Relaxed surfaces of MgZrO3 (R3c)

Miller indices refer to the conventional cell with roughly a = 5.3 Å, c = 14.2 Å. A slab's termination, or an adsorbate's site, needn't be the most stable one. Unless it was free, the lattice is the bulk crystal's, which may come from another functional.

A (11-20) slab with F added as an adsorbate (1 F, 6 Mg, 18 O and 6 Zr atoms, net moment 1 μB), relaxed in r2SCAN with the first 20 atoms held:
31
Lattice="5.6428 0 0 0.6871 7.7028 0 0 0 23.9678" pbc="T T F"
O 1.18 0.964 7.129
O 2.319 5.616 7.211
O 5.111 3.727 7.356
Zr 0.489 5.42 7.888
Mg 3.119 7.389 7.906
Zr 5.316 1.687 7.97
O 5.191 7.27 8.113
Mg 3.224 4.037 8.228
O 3.26 2.067 8.774
O 1.481 4.547 9.359
O 0.327 1.943 9.847
O 4.268 4.792 9.807
O 2.487 7.266 9.856
Zr 2.412 1.643 10.54
Mg 5.824 3.871 10.683
Mg 5.48 0.02 10.784
Zr 2.755 5.494 10.928
O 2.143 3.415 11.611
O 0.67 5.794 11.621
O 3.925 0.94 11.661
O 1.185 0.649 12.108
O 3.557 5.946 12.747
O 5.071 3.402 12.765
Mg 2.912 0.273 13.252
Zr 0.229 1.668 13.456
Zr 5.529 5.613 13.494
Mg 3.039 3.62 13.552
O 5.495 7.623 14.029
O 2.051 1.91 14.185
O 1.677 4.905 14.28
F 4.438 4.556 14.899

A (11-20) slab with F added as an adsorbate (1 F, 6 Mg, 18 O and 6 Zr atoms, net moment 1 μB), relaxed in r2SCAN with the first 20 atoms held:
31
Lattice="5.6428 0 0 0.6871 7.7028 0 0 0 23.9678" pbc="T T F"
O 1.18 0.964 7.129
O 2.319 5.616 7.211
O 5.111 3.727 7.356
Zr 0.489 5.42 7.888
Mg 3.119 7.389 7.906
Zr 5.316 1.687 7.97
O 5.191 7.27 8.113
Mg 3.224 4.037 8.228
O 3.26 2.067 8.774
O 1.481 4.547 9.359
O 0.327 1.943 9.847
O 4.268 4.792 9.807
O 2.487 7.266 9.856
Zr 2.412 1.643 10.54
Mg 5.824 3.871 10.683
Mg 5.48 0.02 10.784
Zr 2.755 5.494 10.928
O 2.143 3.415 11.611
O 0.67 5.794 11.621
O 3.925 0.94 11.661
O 1.096 0.736 12.088
O 3.699 5.762 12.684
Mg 2.656 0.097 13.349
O 4.914 3.388 13.414
Mg 2.848 3.449 13.502
Zr 5.665 5.703 13.502
Zr 5.724 1.495 13.617
O 5.145 7.597 14.141
F 1.812 6.831 14.185
O 1.899 1.837 14.253
O 1.426 4.524 14.462

A (11-20) slab with F added as an adsorbate (1 F, 6 Mg, 18 O and 6 Zr atoms, net moment 1 μB), relaxed in r2SCAN with the first 20 atoms held:
31
Lattice="5.6428 0 0 0.6871 7.7028 0 0 0 23.9678" pbc="T T F"
O 1.18 0.964 7.129
O 2.319 5.616 7.211
O 5.111 3.727 7.356
Zr 0.489 5.42 7.888
Mg 3.119 7.389 7.906
Zr 5.316 1.687 7.97
O 5.191 7.27 8.113
Mg 3.224 4.037 8.228
O 3.26 2.067 8.774
O 1.481 4.547 9.359
O 0.327 1.943 9.847
O 4.268 4.792 9.807
O 2.487 7.266 9.856
Zr 2.412 1.643 10.54
Mg 5.824 3.871 10.683
Mg 5.48 0.02 10.784
Zr 2.755 5.494 10.928
O 2.143 3.415 11.611
O 0.67 5.794 11.621
O 3.925 0.94 11.661
O 1.188 0.724 12.227
O 3.557 5.805 12.721
O 4.844 3.419 13.146
Mg 2.889 0.051 13.18
Mg 2.825 3.647 13.46
Zr 5.663 5.471 13.494
Zr 5.603 1.594 13.732
O 2.074 1.742 14.011
O 5.382 7.473 14.021
O 1.508 4.741 14.351
F 5.457 2.012 15.6

A (11-20) slab (6 Mg, 18 O and 6 Zr atoms), relaxed in r2SCAN with the first 20 atoms held:
30
Lattice="5.6428 0 0 0.6871 7.7028 0 0 0 23.9678" pbc="T T F"
O 1.18 0.964 7.129
O 2.319 5.616 7.211
O 5.111 3.727 7.356
Zr 0.489 5.42 7.888
Mg 3.119 7.389 7.906
Zr 5.316 1.687 7.97
O 5.191 7.27 8.113
Mg 3.224 4.037 8.228
O 3.26 2.067 8.774
O 1.481 4.547 9.359
O 0.327 1.943 9.847
O 4.268 4.792 9.807
O 2.487 7.266 9.856
Zr 2.412 1.643 10.54
Mg 5.824 3.871 10.683
Mg 5.48 0.02 10.784
Zr 2.755 5.494 10.928
O 2.143 3.415 11.611
O 0.67 5.794 11.621
O 3.925 0.94 11.661
O 1.137 0.694 12.109
O 3.605 5.917 12.695
Mg 2.882 0.185 13.239
O 4.846 3.418 13.355
Zr 5.661 5.539 13.499
Zr 0.146 1.57 13.578
Mg 2.778 3.538 13.562
O 5.456 7.58 14.111
O 1.975 1.766 14.255
O 1.524 4.814 14.339

A (11-20) slab (6 Mg, 18 O and 6 Zr atoms), relaxed in HSE06+D4 with the first 20 atoms held:
30
Lattice="5.6428 0 0 0.6871 7.7028 0 0 0 23.9678" pbc="T T F"
O 1.18 0.964 7.129
O 2.319 5.616 7.211
O 5.111 3.727 7.356
Zr 0.489 5.42 7.888
Mg 3.119 7.389 7.906
Zr 5.316 1.687 7.97
O 5.191 7.27 8.113
Mg 3.224 4.037 8.228
O 3.26 2.067 8.774
O 1.481 4.547 9.359
O 0.327 1.943 9.847
O 4.268 4.792 9.807
O 2.487 7.266 9.856
Zr 2.412 1.643 10.54
Mg 5.824 3.871 10.683
Mg 5.48 0.02 10.784
Zr 2.755 5.494 10.928
O 2.143 3.415 11.611
O 0.67 5.794 11.621
O 3.925 0.94 11.661
O 1.141 0.705 12.092
O 3.611 5.92 12.676
Mg 2.879 0.185 13.226
O 4.845 3.409 13.342
Zr 5.654 5.535 13.48
Zr 0.141 1.565 13.551
Mg 2.77 3.53 13.553
O 5.461 7.576 14.079
O 1.956 1.758 14.235
O 1.513 4.815 14.308

A (11-20) slab with F added as an adsorbate (1 F, 6 Mg, 18 O and 6 Zr atoms, net moment 1 μB), relaxed in HSE06+D4 with the first 20 atoms held:
31
Lattice="5.6428 0 0 0.6871 7.7028 0 0 0 23.9678" pbc="T T F"
O 1.18 0.964 7.129
O 2.319 5.616 7.211
O 5.111 3.727 7.356
Zr 0.489 5.42 7.888
Mg 3.119 7.389 7.906
Zr 5.316 1.687 7.97
O 5.191 7.27 8.113
Mg 3.224 4.037 8.228
O 3.26 2.067 8.774
O 1.481 4.547 9.359
O 0.327 1.943 9.847
O 4.268 4.792 9.807
O 2.487 7.266 9.856
Zr 2.412 1.643 10.54
Mg 5.824 3.871 10.683
Mg 5.48 0.02 10.784
Zr 2.755 5.494 10.928
O 2.143 3.415 11.611
O 0.67 5.794 11.621
O 3.925 0.94 11.661
O 1.188 0.659 12.087
O 3.567 5.958 12.714
O 5.065 3.394 12.778
Mg 2.909 0.277 13.235
Zr 0.222 1.655 13.431
Mg 3.015 3.606 13.543
Zr 5.497 5.615 13.464
O 5.496 7.614 14.001
O 2.026 1.896 14.168
O 1.642 4.888 14.292
F 4.403 4.585 14.876
